Relaxed point defects in LiCs2Ge3Sb (P213)

Each is one defect in a periodic cell, named by the atoms that it adds and removes. Nearby atoms may have rearranged, and its site needn't be the most stable one. Unless it was free, the lattice is the bulk crystal's, which may come from another functional.

Sb in place of one Cs atom (Cs15Ge24Li8Sb9, charge +2), loosely relaxed in r2SCAN:
56
Lattice="9.817 9.817 0 9.817 0 -9.817 0 9.817 -9.817" pbc="T T T"
Ge 18.666 18.69 -18.844
Sb 10.76 10.761 -18.724
Ge 13.77 13.978 -18.65
Ge 15.519 15.789 -18.671
Li 17.178 17.24 -17.292
Li 12.309 12.443 -17.104
Ge 13.85 10.901 -15.671
Sb 18.766 15.581 -15.695
Ge 15.744 18.737 -15.686
Ge 10.79 13.849 -15.587
Cs 14.877 14.778 -14.773
Cs 9.55 9.489 -14.512
Ge 5.913 10.936 -14.045
Ge 15.695 10.868 -13.935
Ge 19.021 13.615 -13.89
Ge 10.889 5.651 -13.823
Sb 13.825 8.948 -13.8
Ge 9.023 13.851 -13.759
Ge 10.784 15.66 -13.835
Sb 4.714 8.618 -13.321
Li 17.424 12.145 -12.501
Cs 12.129 12.186 -12.388
Li 7.431 12.304 -12.437
Li 12.102 17.378 -12.449
Li 12.215 7.254 -12.279
Ge 10.624 8.869 -10.954
Ge 8.843 10.67 -10.974
Sb 6.503 7.085 -10.831
Ge 18.674 10.668 -10.811
Sb 15.762 13.91 -10.843
Ge 13.685 15.769 -10.75
Ge 10.664 18.655 -10.778
Ge 13.722 5.93 -10.651
Sb 5.857 13.872 -10.746
Cs 9.908 4.953 -10.026
Cs 14.722 9.72 -9.83
Cs 9.722 14.745 -9.849
Cs 4.797 10.248 -9.631
Ge 8.61 8.641 -9.461
Ge 13.568 13.868 -9.125
Sb 10.54 10.604 -8.87
Ge 5.657 5.623 -8.597
Li 7.281 7.578 -7.475
Cs 7.629 2.377 -7.254
Cs 12.219 7.3 -7.322
Cs 7.394 12.334 -7.311
Cs 2.381 7.514 -7.207
Li 12.276 12.064 -7.216
Sb 8.808 5.892 -5.879
Ge 5.84 9.106 -5.946
Ge 10.987 13.79 -5.885
Ge 13.771 10.461 -5.645
Cs 9.736 9.818 -4.913
Cs 4.907 4.97 -4.768
Cs 2.486 2.416 -2.43
Cs 7.372 7.396 -2.424

Sb in place of one Cs atom (Cs15Ge24Li8Sb9, charge +4), relaxed in r2SCAN:
56
Lattice="9.817 9.817 0 9.817 0 -9.817 0 9.817 -9.817" pbc="T T T"
Ge 18.66 18.669 -18.875
Sb 10.72 10.75 -18.665
Ge 13.757 13.924 -18.622
Ge 15.501 15.742 -18.642
Li 17.017 17.382 -17.338
Li 12.4 12.337 -17.064
Ge 15.61 18.927 -15.774
Ge 13.84 10.768 -15.633
Sb 18.666 15.813 -15.555
Ge 10.908 13.73 -15.485
Cs 9.65 9.766 -14.581
Cs 14.847 15.028 -14.645
Ge 11.079 5.779 -14.21
Ge 5.785 10.917 -14.021
Ge 15.68 10.733 -13.879
Sb 13.711 18.857 -13.891
Sb 13.741 8.857 -13.739
Ge 9.13 13.643 -13.684
Ge 10.903 15.478 -13.66
Li 17.418 12.11 -12.556
Li 7.332 12.247 -12.422
Cs 12.468 12.294 -12.43
Li 12.185 17.226 -12.239
Li 12.123 7.235 -12.141
Ge 8.346 10.265 -10.96
Ge 9.92 8.279 -10.925
Sb 16.084 14.071 -10.879
Ge 18.715 10.702 -10.822
Sb 5.804 13.873 -10.762
Ge 10.672 18.692 -10.786
Ge 14.201 16.037 -10.745
Ge 13.659 5.899 -10.574
Sb 7.223 7.252 -10.46
Cs 14.882 9.779 -9.864
Cs 4.664 10.092 -9.92
Cs 9.722 14.774 -9.878
Cs 10.06 4.685 -9.54
Sb 10.712 10.423 -9.504
Ge 13.737 14.024 -9.366
Ge 8.569 9.099 -8.676
Ge 5.895 5.577 -8.549
Li 12.384 12.163 -7.721
Cs 2.57 7.59 -7.453
Cs 7.032 12.292 -7.418
Cs 12.302 7.342 -7.257
Cs 7.516 2.364 -7.208
Li 7.297 7.366 -7.192
Ge 13.782 10.954 -5.973
Ge 5.815 8.961 -5.851
Ge 11.152 13.681 -5.936
Sb 8.954 5.801 -5.687
Cs 9.806 9.689 -4.882
Cs 5.043 4.923 -4.78
Ge 9.084 13.462 -4.651
Cs 2.468 2.466 -2.387
Cs 7.366 7.369 -2.392

Sb in place of one Cs atom (Cs15Ge24Li8Sb9, charge -2), loosely relaxed in r2SCAN:
56
Lattice="9.817 9.817 0 9.817 0 -9.817 0 9.817 -9.817" pbc="T T T"
Ge 18.608 18.61 -18.94
Sb 10.713 10.653 -18.757
Ge 13.75 13.924 -18.69
Ge 15.497 15.723 -18.679
Li 17.091 17.264 -17.267
Li 12.358 12.352 -17.134
Ge 13.967 10.682 -15.901
Sb 18.901 15.586 -15.777
Ge 10.716 13.844 -15.737
Ge 15.635 18.899 -15.747
Cs 9.382 9.334 -14.052
Ge 15.747 10.666 -14.088
Ge 5.86 10.921 -13.994
Sb 13.748 8.871 -13.904
Cs 15.553 15.507 -13.947
Ge 10.729 15.579 -13.885
Ge 9.034 13.71 -13.844
Ge 18.909 13.696 -13.824
Sb 13.787 18.869 -13.777
Ge 10.824 5.679 -13.702
Cs 12.592 12.493 -12.929
Li 17.226 12.16 -12.506
Li 7.511 12.133 -12.347
Li 12.221 17.036 -12.299
Li 12.058 7.359 -12.113
Ge 18.663 10.608 -10.9
Ge 10.627 18.586 -10.871
Sb 5.824 13.846 -10.809
Ge 13.685 5.916 -10.652
Sb 15.567 13.534 -10.703
Ge 13.619 15.447 -10.734
Ge 8.723 10.56 -10.599
Ge 10.446 8.694 -10.51
Sb 7.546 7.615 -10.429
Cs 9.728 14.773 -10.003
Cs 9.826 4.79 -9.92
Cs 14.734 9.718 -9.857
Cs 4.81 9.969 -9.919
Sb 11.333 11.377 -9.647
Ge 13.324 13.487 -9.147
Ge 5.632 5.783 -8.995
Ge 8.994 9.154 -8.546
Li 7.208 7.35 -7.649
Cs 2.474 7.307 -7.41
Cs 7.449 2.38 -7.321
Cs 7.385 12.384 -7.311
Cs 12.302 7.384 -7.243
Li 12.137 12.15 -7.234
Ge 5.871 8.82 -5.997
Sb 8.738 5.852 -5.888
Ge 13.862 10.889 -5.939
Ge 11.004 13.717 -5.673
Cs 4.879 4.884 -5.048
Cs 9.827 9.82 -4.885
Cs 7.283 7.337 -2.488
Cs 2.474 2.478 -2.399

Sb in place of one Cs atom (Cs15Ge24Li8Sb9, charge -4), relaxed in r2SCAN:
56
Lattice="9.817 9.817 0 9.817 0 -9.817 0 9.817 -9.817" pbc="T T T"
Ge 18.63 18.668 -18.887
Sb 10.775 10.676 -18.707
Ge 15.482 15.762 -18.711
Ge 13.707 13.984 -18.626
Li 17.072 17.318 -17.25
Li 12.386 12.344 -17.062
Ge 15.497 18.977 -15.868
Sb 18.776 15.588 -15.746
Ge 13.951 10.809 -15.617
Ge 10.823 13.73 -15.477
Cs 14.905 15.093 -14.721
Cs 9.62 9.646 -14.491
Ge 5.731 10.889 -14.046
Ge 18.908 13.595 -13.923
Sb 13.634 18.827 -13.93
Ge 10.828 5.592 -13.828
Sb 13.798 8.857 -13.755
Ge 15.698 10.781 -13.764
Ge 9.025 13.671 -13.689
Ge 10.804 15.465 -13.636
Li 7.464 12 -12.347
Li 11.908 7.321 -12.198
Sb 7.798 7.531 -12.133
Cs 12.347 12.191 -12.074
Li 16.997 12.489 -12.083
Li 12.311 16.942 -12.027
Sb 6.309 5.268 -11.241
Ge 10.609 18.665 -10.861
Ge 18.655 10.721 -10.804
Ge 13.676 5.886 -10.689
Sb 5.796 13.756 -10.72
Ge 10.74 8.967 -10.562
Ge 8.935 10.722 -10.599
Ge 13.542 15.362 -10.275
Cs 5.039 9.315 -10.181
Cs 9.798 5.014 -9.946
Cs 9.85 14.564 -9.773
Ge 8.438 8.411 -9.688
Cs 14.532 9.723 -9.747
Ge 14.365 13.269 -9.15
Ge 5.689 5.64 -8.672
Sb 10.745 10.822 -8.558
Li 12.443 12.606 -7.651
Li 7.206 7.442 -7.564
Cs 7.484 2.414 -7.32
Cs 12.093 7.391 -7.293
Cs 7.339 12.177 -7.336
Cs 2.47 7.372 -7.244
Ge 13.73 11.026 -6.033
Ge 10.932 13.677 -5.895
Ge 5.956 9.011 -5.793
Sb 8.88 5.837 -5.749
Cs 4.861 4.871 -5.037
Cs 9.775 9.902 -4.861
Cs 2.465 2.457 -2.375
Cs 7.344 7.305 -2.356

Sb in place of one Cs atom (Cs15Ge24Li8Sb9, charge +1, atomic moments summing to 0.4 μB), relaxed in r2SCAN:
56
Lattice="9.817 9.817 0 9.817 0 -9.817 0 9.817 -9.817" pbc="T T T"
Ge 18.684 18.66 -18.875
Sb 10.777 10.737 -18.72
Ge 15.547 15.791 -18.699
Ge 13.782 13.994 -18.649
Li 17.134 17.293 -17.295
Li 12.359 12.432 -17.121
Ge 15.694 18.9 -15.833
Ge 13.863 10.868 -15.696
Sb 18.704 15.656 -15.661
Ge 10.837 13.777 -15.546
Cs 14.913 14.905 -14.67
Cs 9.555 9.578 -14.572
Ge 5.882 10.969 -14.142
Ge 15.689 10.831 -13.938
Ge 18.951 13.66 -13.884
Ge 10.838 5.677 -13.802
Sb 13.801 8.932 -13.803
Ge 9.07 13.758 -13.717
Ge 10.847 15.538 -13.735
Sb 14.061 18.723 -13.717
Li 17.423 12.115 -12.52
Cs 12.163 12.145 -12.376
Li 7.4 12.227 -12.449
Li 12.164 17.265 -12.36
Li 12.175 7.258 -12.255
Ge 10.558 8.815 -10.909
Ge 8.694 10.506 -10.941
Ge 18.702 10.66 -10.824
Sb 5.855 13.847 -10.756
Sb 15.797 13.83 -10.765
Ge 10.689 18.662 -10.806
Ge 13.733 5.93 -10.662
Ge 13.854 15.77 -10.701
Sb 6.727 7.004 -10.535
Cs 9.983 4.897 -9.931
Cs 14.697 9.761 -9.807
Cs 4.811 10.163 -9.795
Cs 9.712 14.77 -9.839
Ge 8.755 8.649 -9.155
Ge 13.524 13.828 -9.122
Sb 10.575 10.778 -9.011
Ge 5.7 5.461 -8.471
Li 7.269 7.465 -7.399
Cs 12.268 7.384 -7.282
Li 12.217 12.219 -7.325
Cs 7.385 12.326 -7.308
Cs 7.609 2.378 -7.248
Cs 2.367 7.477 -7.222
Ge 5.835 9.057 -5.939
Ge 13.738 10.718 -5.898
Ge 10.901 13.832 -5.891
Sb 8.896 5.859 -5.798
Cs 9.842 9.833 -4.957
Cs 4.86 4.92 -4.781
Cs 2.478 2.422 -2.507
Cs 7.357 7.402 -2.457

Sb in place of one Cs atom (Cs15Ge24Li8Sb9, charge +3, atomic moments summing to 0.4 μB), loosely relaxed in r2SCAN:
56
Lattice="9.817 9.817 0 9.817 0 -9.817 0 9.817 -9.817" pbc="T T T"
Ge 18.656 18.662 -18.88
Sb 10.736 10.718 -18.659
Ge 15.523 15.751 -18.663
Ge 13.784 13.932 -18.621
Li 17.058 17.346 -17.332
Li 12.406 12.353 -17.067
Ge 15.632 18.902 -15.808
Sb 18.706 15.72 -15.667
Ge 13.863 10.783 -15.646
Ge 10.892 13.74 -15.525
Cs 14.884 15.04 -14.651
Cs 9.618 9.708 -14.593
Ge 18.903 13.545 -14.183
Ge 10.987 5.673 -14.074
Ge 5.795 10.922 -14.08
Ge 15.685 10.758 -13.878
Sb 13.732 18.865 -13.917
Sb 13.743 8.901 -13.708
Ge 9.148 13.656 -13.685
Ge 10.899 15.468 -13.666
Li 17.417 12.111 -12.509
Li 7.324 12.253 -12.472
Cs 12.451 12.324 -12.424
Li 12.188 17.245 -12.291
Li 12.126 7.166 -12.2
Ge 9.958 8.321 -10.95
Ge 8.375 10.302 -10.966
Sb 16.056 14.082 -10.872
Ge 18.724 10.683 -10.817
Sb 5.821 13.851 -10.759
Ge 10.681 18.669 -10.787
Ge 14.156 16.034 -10.747
Ge 13.685 5.902 -10.589
Sb 7.212 7.277 -10.47
Cs 4.674 10.092 -9.864
Cs 9.738 14.776 -9.896
Cs 14.88 9.792 -9.845
Cs 10.09 4.661 -9.639
Sb 10.715 10.428 -9.457
Ge 13.733 14.038 -9.325
Ge 8.55 9.079 -8.712
Ge 5.89 5.622 -8.561
Li 12.323 12.229 -7.643
Cs 2.518 7.528 -7.354
Cs 7.139 12.338 -7.342
Cs 7.551 2.384 -7.203
Cs 12.296 7.312 -7.239
Li 7.292 7.38 -7.179
Ge 13.817 10.893 -6.064
Ge 10.952 13.726 -6.007
Ge 5.806 8.956 -5.833
Sb 8.952 5.809 -5.711
Cs 9.818 9.738 -4.888
Cs 4.982 4.905 -4.807
Cs 2.464 2.458 -2.444
Cs 7.38 7.351 -2.4

Sb in place of one Cs atom (Cs15Ge24Li8Sb9, charge -1, atomic moments summing to 0.4 μB), loosely relaxed in r2SCAN:
56
Lattice="9.817 9.817 0 9.817 0 -9.817 0 9.817 -9.817" pbc="T T T"
Ge 18.596 18.598 -18.946
Sb 10.693 10.646 -18.697
Ge 13.742 13.925 -18.676
Ge 15.488 15.723 -18.655
Li 17.089 17.255 -17.282
Li 12.365 12.356 -17.142
Ge 13.929 10.755 -15.833
Ge 10.775 13.794 -15.704
Sb 18.787 15.657 -15.679
Ge 15.678 18.839 -15.715
Cs 9.558 9.536 -14.405
Cs 15.111 15.078 -14.403
Ge 15.735 10.728 -14.051
Ge 5.902 10.853 -13.97
Sb 13.774 8.894 -13.869
Ge 9.041 13.736 -13.855
Ge 10.786 15.559 -13.886
Ge 18.855 13.726 -13.792
Ge 10.799 5.681 -13.697
Sb 13.85 18.783 -13.743
Cs 12.408 12.343 -12.72
Li 17.244 12.168 -12.462
Li 7.476 12.202 -12.398
Li 12.197 17.052 -12.287
Li 12.106 7.309 -12.169
Ge 18.679 10.619 -10.88
Sb 5.839 13.833 -10.77
Ge 10.649 18.61 -10.839
Ge 13.703 5.908 -10.651
Ge 10.576 8.894 -10.702
Ge 8.935 10.786 -10.722
Sb 15.558 13.588 -10.722
Ge 13.615 15.48 -10.723
Sb 7.497 7.477 -10.412
Cs 9.868 4.769 -9.907
Cs 14.759 9.73 -9.866
Cs 4.833 9.913 -9.884
Cs 9.767 14.74 -9.915
Sb 11.253 11.215 -9.319
Ge 13.405 13.551 -9.086
Ge 5.611 5.78 -8.932
Ge 8.905 9.108 -8.735
Li 7.194 7.38 -7.593
Cs 7.383 2.404 -7.315
Cs 2.446 7.287 -7.33
Cs 12.26 7.454 -7.297
Cs 7.453 12.34 -7.318
Li 12.272 12.266 -7.14
Ge 5.854 8.903 -5.984
Sb 8.828 5.855 -5.93
Ge 13.874 10.814 -5.895
Ge 10.885 13.748 -5.708
Cs 4.859 4.874 -4.991
Cs 9.836 9.857 -4.991
Cs 7.334 7.319 -2.536
Cs 2.469 2.46 -2.443

Sb in place of one Cs atom (Cs15Ge24Li8Sb9, charge -3, atomic moments summing to 0.4 μB), relaxed in r2SCAN:
56
Lattice="9.817 9.817 0 9.817 0 -9.817 0 9.817 -9.817" pbc="T T T"
Ge 18.552 18.748 -18.871
Sb 10.708 10.743 -18.712
Ge 15.503 15.725 -18.677
Ge 13.756 13.939 -18.577
Li 17.059 17.281 -17.253
Li 12.418 12.329 -17.025
Sb 18.785 15.586 -15.781
Ge 15.565 18.99 -15.848
Ge 13.931 10.742 -15.649
Ge 10.739 13.727 -15.551
Cs 9.54 9.702 -14.669
Cs 15.117 15.135 -14.245
Ge 5.812 10.923 -14.029
Ge 18.906 13.524 -14.03
Ge 10.876 5.471 -13.912
Sb 13.652 18.925 -13.948
Sb 13.752 8.81 -13.758
Ge 15.7 10.695 -13.821
Ge 8.977 13.696 -13.727
Ge 10.762 15.488 -13.736
Cs 12.047 11.979 -12.369
Li 7.533 11.997 -12.294
Li 11.617 7.263 -12.221
Li 12.154 17.124 -12.185
Sb 8.514 7.654 -11.873
Li 16.837 12.547 -11.911
Ge 10.517 18.728 -10.862
Ge 18.587 10.781 -10.807
Ge 13.699 5.834 -10.667
Sb 5.835 13.712 -10.674
Ge 13.641 15.555 -10.604
Sb 6.532 5.543 -10.491
Ge 8.969 10.595 -10.55
Ge 10.877 8.918 -10.381
Cs 5.242 9.388 -10.215
Ge 14.476 13.222 -10.136
Cs 10.052 4.913 -9.753
Cs 14.526 9.627 -9.805
Cs 9.885 14.689 -9.829
Ge 8.674 8.419 -9.259
Sb 10.907 11.096 -8.593
Ge 4.776 5.162 -8.312
Li 12.834 12.91 -7.851
Li 6.919 6.958 -7.783
Cs 7.334 2.527 -7.414
Cs 7.332 12.189 -7.325
Cs 12.188 7.385 -7.221
Cs 2.324 7.531 -7.219
Ge 10.901 13.622 -6.071
Ge 13.811 11.064 -6.018
Ge 5.878 8.885 -5.853
Sb 8.789 5.835 -5.795
Cs 9.688 9.852 -5.014
Cs 4.801 4.935 -4.664
Cs 2.432 2.423 -2.382
Cs 7.329 7.303 -2.351

Sb in place of one Li atom (Cs16Ge24Li7Sb9, charge +2), relaxed in r2SCAN:
56
Lattice="9.817 9.817 0 9.817 0 -9.817 0 9.817 -9.817" pbc="T T T"
Ge 16.048 16.134 -19.042
Ge 18.169 18.247 -19.048
Sb 10.301 10.313 -18.429
Ge 14.352 14.422 -18.194
Sb 12.403 12.527 -17.719
Li 17.131 17.276 -16.93
Ge 13.993 11.08 -15.973
Ge 11.1 13.567 -15.561
Ge 15.608 18.853 -15.611
Sb 18.769 15.617 -15.51
Cs 9.646 9.716 -14.581
Cs 14.848 14.85 -14.508
Sb 13.514 9.161 -14.118
Ge 15.542 10.963 -14.03
Ge 9.144 13.545 -14.021
Ge 10.966 15.449 -13.945
Ge 5.82 10.839 -13.83
Sb 13.745 18.759 -13.673
Ge 10.875 5.633 -13.616
Ge 18.909 13.669 -13.647
Li 7.497 12.186 -12.361
Li 17.242 12.188 -12.33
Li 12.26 7.301 -12.168
Cs 7.337 7.352 -12.17
Li 12.151 17.052 -12.15
Cs 12.262 12.283 -12.067
Ge 10.666 8.831 -10.787
Ge 18.482 10.473 -10.784
Ge 8.864 10.64 -10.798
Ge 10.412 18.456 -10.756
Sb 5.853 13.785 -10.656
Sb 15.653 13.788 -10.699
Ge 13.708 15.671 -10.616
Ge 13.812 5.923 -10.52
Cs 9.726 4.992 -9.924
Cs 4.987 9.718 -9.857
Cs 14.631 9.896 -9.773
Cs 9.858 14.656 -9.793
Ge 8.847 8.827 -9.022
Sb 10.742 10.713 -8.869
Ge 5.672 5.891 -8.808
Ge 13.741 13.9 -8.807
Li 7.274 7.441 -7.482
Cs 7.213 2.403 -7.337
Cs 2.37 7.202 -7.331
Cs 12.353 7.507 -7.299
Cs 7.595 12.325 -7.296
Li 12.332 12.352 -7.285
Sb 9.101 5.665 -6.081
Ge 5.743 9.134 -6.097
Ge 13.814 10.836 -5.775
Ge 10.87 13.7 -5.632
Cs 4.802 4.8 -4.906
Cs 9.889 9.876 -4.911
Cs 7.2 7.425 -2.896
Cs 2.387 2.345 -2.237

Sb in place of one Li atom (Cs16Ge24Li7Sb9, charge -2), loosely relaxed in r2SCAN:
56
Lattice="9.817 9.817 0 9.817 0 -9.817 0 9.817 -9.817" pbc="T T T"
Ge 15.976 16.124 -19.157
Ge 14.284 14.233 -19.042
Ge 18.433 18.492 -18.899
Sb 10.658 10.661 -18.475
Sb 12.817 12.977 -17.498
Li 17.096 17.247 -17.151
Ge 15.548 18.707 -15.659
Ge 13.407 10.764 -15.565
Sb 18.604 15.524 -15.562
Ge 10.701 13.339 -15.45
Cs 9.772 9.72 -14.65
Cs 14.651 14.667 -14.63
Ge 15.493 10.972 -14.097
Ge 5.805 10.703 -13.886
Ge 10.871 15.292 -13.833
Ge 10.724 5.712 -13.661
Sb 13.655 18.705 -13.732
Sb 14.194 8.669 -13.552
Ge 18.867 13.659 -13.608
Ge 8.867 13.774 -13.575
Li 7.445 11.998 -12.376
Li 17.208 12.06 -12.387
Li 12.134 7.427 -12.345
Li 12.017 17.011 -12.189
Cs 7.282 7.295 -12.139
Cs 12.254 12.107 -12.145
Sb 6.285 14.222 -11.299
Ge 13.951 6.128 -10.952
Ge 8.812 10.526 -10.773
Ge 10.623 8.724 -10.704
Ge 18.663 10.628 -10.683
Sb 15.647 13.767 -10.661
Ge 13.699 15.687 -10.634
Ge 10.616 18.607 -10.617
Cs 14.78 9.814 -9.836
Cs 9.863 14.77 -9.774
Cs 9.903 4.774 -9.74
Cs 4.702 9.86 -9.682
Ge 8.818 8.773 -8.935
Sb 10.705 10.688 -8.861
Ge 5.667 5.939 -8.821
Ge 13.719 13.96 -8.781
Cs 7.159 12.364 -7.522
Cs 12.345 7.171 -7.358
Li 7.218 7.492 -7.312
Li 12.32 12.377 -7.272
Cs 7.336 2.302 -7.249
Cs 2.345 7.357 -7.135
Ge 5.61 9.196 -6.073
Sb 8.942 5.619 -5.915
Ge 13.817 10.772 -5.845
Ge 10.821 13.723 -5.616
Cs 4.916 4.969 -5.005
Cs 9.786 9.988 -5.003
Cs 7.797 7.589 -2.783
Cs 2.6 2.53 -2.161

Sb in place of one Li atom (Cs16Ge24Li7Sb9, charge +1, atomic moments summing to 0.5 μB), loosely relaxed in r2SCAN:
56
Lattice="9.817 9.817 0 9.817 0 -9.817 0 9.817 -9.817" pbc="T T T"
Ge 18.32 18.416 -18.92
Sb 10.537 10.548 -18.596
Sb 12.61 13.174 -18.229
Ge 15.033 14.706 -17.975
Li 16.889 17.077 -17.128
Ge 11.433 13.469 -15.727
Ge 13.553 10.9 -15.624
Ge 15.646 18.804 -15.605
Sb 18.69 15.606 -15.542
Cs 9.766 9.651 -14.698
Cs 14.837 14.728 -14.361
Ge 9.311 13.428 -14.318
Ge 11.051 15.358 -14.076
Ge 15.51 10.861 -13.954
Ge 5.848 10.829 -13.853
Sb 13.708 8.888 -13.737
Ge 18.82 13.641 -13.688
Sb 13.765 18.756 -13.661
Ge 10.78 5.609 -13.621
Li 7.625 12.197 -12.498
Li 17.176 12.103 -12.351
Li 12.082 17.008 -12.205
Cs 7.283 7.42 -12.129
Cs 12.227 12.237 -12.077
Li 12.2 7.198 -12.041
Ge 10.586 8.802 -10.759
Ge 18.492 10.521 -10.758
Ge 8.837 10.673 -10.776
Ge 10.448 18.503 -10.755
Sb 5.907 13.829 -10.632
Sb 15.577 13.797 -10.649
Ge 13.641 15.709 -10.576
Ge 13.509 5.514 -10.245
Cs 9.517 4.951 -9.968
Cs 14.622 10.003 -9.825
Ge 15.841 6.646 -9.743
Cs 4.816 9.814 -9.714
Cs 9.825 14.683 -9.711
Ge 8.78 8.867 -8.989
Sb 10.732 10.7 -8.859
Ge 5.622 5.928 -8.783
Ge 13.671 13.957 -8.748
Cs 7.247 2.344 -7.375
Li 7.204 7.488 -7.411
Cs 12.391 7.509 -7.288
Cs 2.362 7.32 -7.231
Li 12.318 12.341 -7.249
Cs 7.531 12.085 -7.11
Sb 9.165 5.681 -6.156
Ge 5.634 9.109 -5.968
Ge 13.85 10.797 -5.801
Ge 10.806 13.699 -5.652
Cs 4.838 4.867 -4.876
Cs 9.938 9.826 -4.931
Cs 7.534 7.477 -2.987
Cs 2.288 2.282 -2.308

Sb in place of one Li atom (Cs16Ge24Li7Sb9, charge -1, atomic moments summing to 0.4 μB), loosely relaxed in r2SCAN:
56
Lattice="9.817 9.817 0 9.817 0 -9.817 0 9.817 -9.817" pbc="T T T"
Ge 16.286 16.356 -19.206
Ge 18.347 18.365 -18.88
Sb 10.553 10.558 -18.548
Ge 14.514 14.7 -18.309
Sb 12.652 12.717 -18.16
Li 17.054 17.246 -16.919
Ge 13.348 10.778 -15.717
Ge 10.926 13.325 -15.75
Ge 15.567 18.825 -15.56
Sb 18.698 15.563 -15.52
Cs 9.801 9.715 -14.619
Cs 14.69 14.67 -14.59
Ge 15.448 10.992 -14.208
Ge 10.988 15.268 -14.05
Ge 5.773 10.814 -13.779
Ge 9.066 13.653 -13.831
Sb 13.66 18.762 -13.657
Ge 10.793 5.649 -13.606
Sb 14.062 8.786 -13.589
Ge 18.863 13.653 -13.612
Li 17.157 12.032 -12.439
Li 7.467 12.245 -12.357
Cs 7.283 7.332 -12.159
Li 12.224 7.335 -12.194
Cs 12.263 12.135 -12.213
Li 12.021 16.935 -12.245
Ge 10.599 8.809 -10.758
Ge 8.806 10.629 -10.795
Ge 18.551 10.498 -10.743
Sb 15.643 13.755 -10.698
Sb 6.028 14.011 -10.738
Ge 10.523 18.486 -10.665
Ge 14.03 6.197 -10.609
Ge 13.691 15.663 -10.637
Cs 9.776 4.898 -9.855
Cs 4.833 9.747 -9.764
Cs 14.688 9.899 -9.826
Cs 9.927 14.644 -9.789
Ge 8.785 8.841 -8.988
Sb 10.694 10.729 -8.871
Ge 5.682 5.909 -8.844
Ge 13.74 13.928 -8.79
Li 7.222 7.487 -7.354
Cs 7.318 12.282 -7.351
Cs 7.294 2.324 -7.294
Cs 12.253 7.425 -7.285
Li 12.33 12.367 -7.273
Cs 2.381 7.305 -7.174
Sb 9.005 5.592 -6.061
Ge 5.55 9.131 -6.089
Ge 13.803 10.837 -5.766
Ge 10.838 13.696 -5.608
Cs 9.735 9.918 -4.96
Cs 4.918 4.951 -4.829
Cs 7.645 7.348 -2.871
Cs 2.437 2.433 -2.26

Sb in place of one Ge atom (Cs16Ge23Li8Sb9, charge -1), loosely relaxed in r2SCAN:
56
Lattice="9.817 9.817 0 9.817 0 -9.817 0 9.817 -9.817" pbc="T T T"
Ge 18.762 18.59 -18.988
Ge 13.805 13.829 -18.676
Ge 15.526 15.671 -18.61
Sb 9.843 11.168 -18.103
Li 12.309 12.094 -17.376
Li 17.141 17.299 -17.361
Ge 10.8 13.606 -15.759
Ge 15.724 18.903 -15.759
Ge 13.907 10.843 -15.716
Sb 18.707 15.675 -15.654
Cs 14.724 14.641 -14.768
Cs 9.721 9.829 -14.651
Ge 15.755 10.805 -13.98
Ge 5.829 10.78 -13.877
Ge 9.105 13.646 -13.868
Ge 10.971 15.31 -13.882
Sb 13.825 8.949 -13.783
Ge 18.819 13.73 -13.762
Sb 13.834 18.635 -13.83
Ge 10.763 5.709 -13.703
Li 12.222 16.871 -12.478
Li 17.308 12.121 -12.355
Li 7.488 12.21 -12.418
Cs 7.369 7.276 -12.233
Li 12.195 7.275 -12.175
Cs 12.306 12.21 -12.202
Sb 11.034 18.594 -10.913
Ge 10.628 8.795 -10.788
Ge 8.865 10.643 -10.81
Ge 18.844 10.631 -10.813
Sb 5.928 13.83 -10.752
Ge 13.756 15.704 -10.785
Sb 15.646 13.731 -10.686
Ge 13.751 5.851 -10.622
Cs 9.884 14.798 -9.905
Cs 9.776 4.833 -9.764
Cs 4.996 9.801 -9.845
Cs 14.948 9.792 -9.774
Ge 8.824 8.847 -9.012
Ge 5.644 5.971 -8.926
Sb 10.771 10.697 -8.889
Ge 13.642 14.041 -8.884
Li 7.279 7.397 -7.446
Cs 12.307 7.329 -7.327
Cs 2.381 7.596 -7.326
Cs 7.46 12.274 -7.327
Li 12.35 12.403 -7.302
Cs 6.83 2.914 -6.97
Sb 8.989 5.851 -5.85
Ge 5.867 8.992 -5.927
Ge 13.814 10.787 -5.834
Ge 10.825 13.765 -5.707
Cs 4.698 5.104 -4.771
Cs 9.885 9.798 -4.826
Cs 7.513 7.341 -2.481
Cs 2.497 2.445 -2.285
